Relaxed surfaces of TaN (P-62m)

Miller indices refer to the conventional cell with roughly a = 5.2 Å, c = 2.9 Å. A slab's termination, or an adsorbate's site, needn't be the most stable one. Unless it was free, the lattice is the bulk crystal's, which may come from another functional.

A (10-11) slab (15 N and 15 Ta atoms), relaxed in r2SCAN:
30
Lattice="5.2013 0 0 2.6007 5.3618 0 0 0 26.5906" pbc="T T F"
N 4.216 3.16 7.559
Ta 5.164 4.795 8.114
N 2.006 1.53 8.389
Ta 5.202 1.677 8.443
Ta 2.569 3.554 8.768
N 4.198 0.131 9.371
N 4.184 4.63 9.912
Ta 2.602 1.107 10.437
N 2.05 3.16 10.847
Ta 5.217 3.152 10.858
Ta 2.603 5.203 11.245
N 4.188 1.67 11.813
N 1.584 0.848 12.339
Ta 2.605 2.682 12.884
Ta 5.209 4.733 13.295
N 7.243 4.733 13.295
Ta 5.206 1.422 13.706
N 4.185 3.256 14.251
N 1.587 2.434 14.777
Ta 2.603 4.263 15.346
N 4.651 0.944 15.743
Ta 2.617 0.952 15.732
Ta 5.203 2.997 16.153
N 4.184 4.836 16.679
N 6.799 3.973 17.219
Ta 5.17 0.549 17.823
Ta 2.601 2.427 18.148
N 4.607 2.574 18.202
Ta 5.164 4.671 18.477
N 1.615 0.943 19.032

A (11-20) slab (15 N and 15 Ta atoms), relaxed in r2SCAN with the first 11 atoms held:
30
Lattice="2.9084 0 0 0 9.009 0 0 0 26.323" pbc="T T F"
Ta 0 0 11.071
Ta 1.454 3.003 11.071
Ta 1.454 6.006 11.071
N 0 2.737 12.651
N 0 6.272 12.651
N 0 0 13.112
Ta 1.454 1.502 13.672
Ta 0 4.505 13.672
Ta 1.454 7.508 13.672
N 0 1.767 15.252
N 0 7.242 15.252
N 0 2.758 7.572
N 0 6.251 7.572
N 0 0 7.954
Ta 1.454 1.538 8.403
Ta 0 4.505 8.448
Ta 1.454 7.471 8.403
N 0 1.764 10.074
N 0 7.245 10.074
N 0 4.505 10.51
N 0 4.505 15.687
Ta 1.454 3.024 16.246
Ta 1.454 5.985 16.246
Ta 0 0 16.347
N 0 2.827 17.815
N 0 6.182 17.815
Ta 1.454 1.508 18.695
Ta 1.454 7.501 18.695
N 0 0 18.752
Ta 0 4.505 18.91

A (11-22) slab (27 N and 27 Ta atoms), relaxed in r2SCAN with the first 24 atoms held:
54
Lattice="5.9593 0 0 0 9.009 0 0 0 26.5479" pbc="T T F"
N 3.729 1.767 11.258
N 3.729 7.242 11.258
N 3.328 4.505 11.482
Ta 2.839 0 11.756
Ta 5.818 1.502 11.756
Ta 5.818 7.508 11.756
N 1.459 2.737 12.527
N 1.459 6.272 12.527
N 1.058 0 12.752
Ta 3.549 3.003 13.025
Ta 0.569 4.505 13.025
Ta 3.549 6.006 13.025
N 5.149 1.767 13.796
N 5.149 7.242 13.796
N 4.747 4.505 14.021
Ta 4.258 0 14.294
Ta 1.279 1.502 14.294
Ta 1.279 7.508 14.294
N 2.879 2.737 15.065
N 2.879 6.272 15.065
N 2.477 0 15.29
Ta 4.968 3.003 15.563
Ta 1.988 4.505 15.563
Ta 4.968 6.006 15.563
N 4.712 2.8 7.558
N 4.712 6.209 7.558
Ta 3.81 4.505 8.007
Ta 0.641 3.061 8.072
Ta 0.641 5.948 8.072
N 2.269 1.773 8.698
N 2.269 7.236 8.698
N 2.003 4.505 9.007
Ta 1.451 0 9.231
Ta 4.33 1.525 9.164
Ta 4.33 7.484 9.164
N 0.042 2.742 10.017
N 0.042 6.267 10.017
N 5.596 0 10.19
Ta 2.139 2.991 10.496
Ta 5.128 4.505 10.513
Ta 2.139 6.018 10.496
N 0.578 1.741 16.311
N 0.578 7.268 16.311
N 0.216 4.505 16.516
Ta 5.558 0 16.798
Ta 2.752 1.538 16.884
Ta 2.752 7.471 16.884
N 4.339 2.799 17.634
N 4.339 6.21 17.634
N 3.823 0 17.697
Ta 0.488 3.078 18.004
Ta 3.302 4.505 18.038
Ta 0.488 5.931 18.004
N 1.515 4.505 18.968

A (10-10) slab (9 N and 9 Ta atoms), relaxed in r2SCAN with the first 6 atoms held:
18
Lattice="2.9084 0 0 0 5.2013 0 0 0 26.912" pbc="T T F"
N 0 0.56 11.955
Ta 0 2.601 11.955
Ta 1.454 0 13.456
N 0 3.621 13.722
N 0 1.02 14.692
Ta 1.454 2.601 14.958
N 0 3.204 7.54
Ta 0 5.112 7.469
Ta 1.454 2.633 8.909
N 0 0.988 9.17
N 0 3.618 10.214
Ta 1.454 5.197 10.448
N 0 3.177 16.45
Ta 0 0.018 16.477
Ta 1.454 2.592 17.94
N 0 1.049 18.297
N 0 3.629 19.164
Ta 1.454 5.082 19.289

A (21-30) slab (21 N and 21 Ta atoms), relaxed in r2SCAN with the first 15 atoms held:
42
Lattice="2.9084 0 0 0 13.7615 0 0 0 26.5165" pbc="T T F"
Ta 1.454 11.796 11.121
N 0 3.97 11.588
Ta 1.454 8.847 11.689
Ta 0 5.898 12.256
N 0 1.369 12.558
N 0 12.355 12.623
Ta 1.454 2.949 12.824
N 0 8.884 13.291
Ta 1.454 0 13.391
Ta 0 10.813 13.959
N 0 3.508 14.325
N 0 6.283 14.26
Ta 1.454 7.864 14.526
N 0 0.038 14.993
Ta 1.454 4.915 15.094
N 0 0.303 7.554
N 0 11.277 7.617
Ta 1.454 1.709 7.859
N 0 7.914 8.283
Ta 1.454 12.562 8.26
Ta 0 9.77 8.868
N 0 2.62 9.112
N 0 5.327 9.198
Ta 1.454 6.943 9.367
N 0 12.816 9.918
Ta 1.454 4.014 9.98
Ta 0 1.02 10.52
N 0 7.451 10.949
N 0 10.216 10.876
Ta 0 1.972 15.736
N 0 11.152 15.938
N 0 8.37 16.074
Ta 1.454 12.717 16.19
N 0 5.022 16.663
Ta 1.454 9.81 16.878
Ta 0 6.863 17.414
N 0 13.213 17.685
Ta 1.454 3.891 17.777
N 0 2.421 18.103
Ta 1.454 0.934 18.284
N 0 9.953 18.363
Ta 0 11.741 19.034
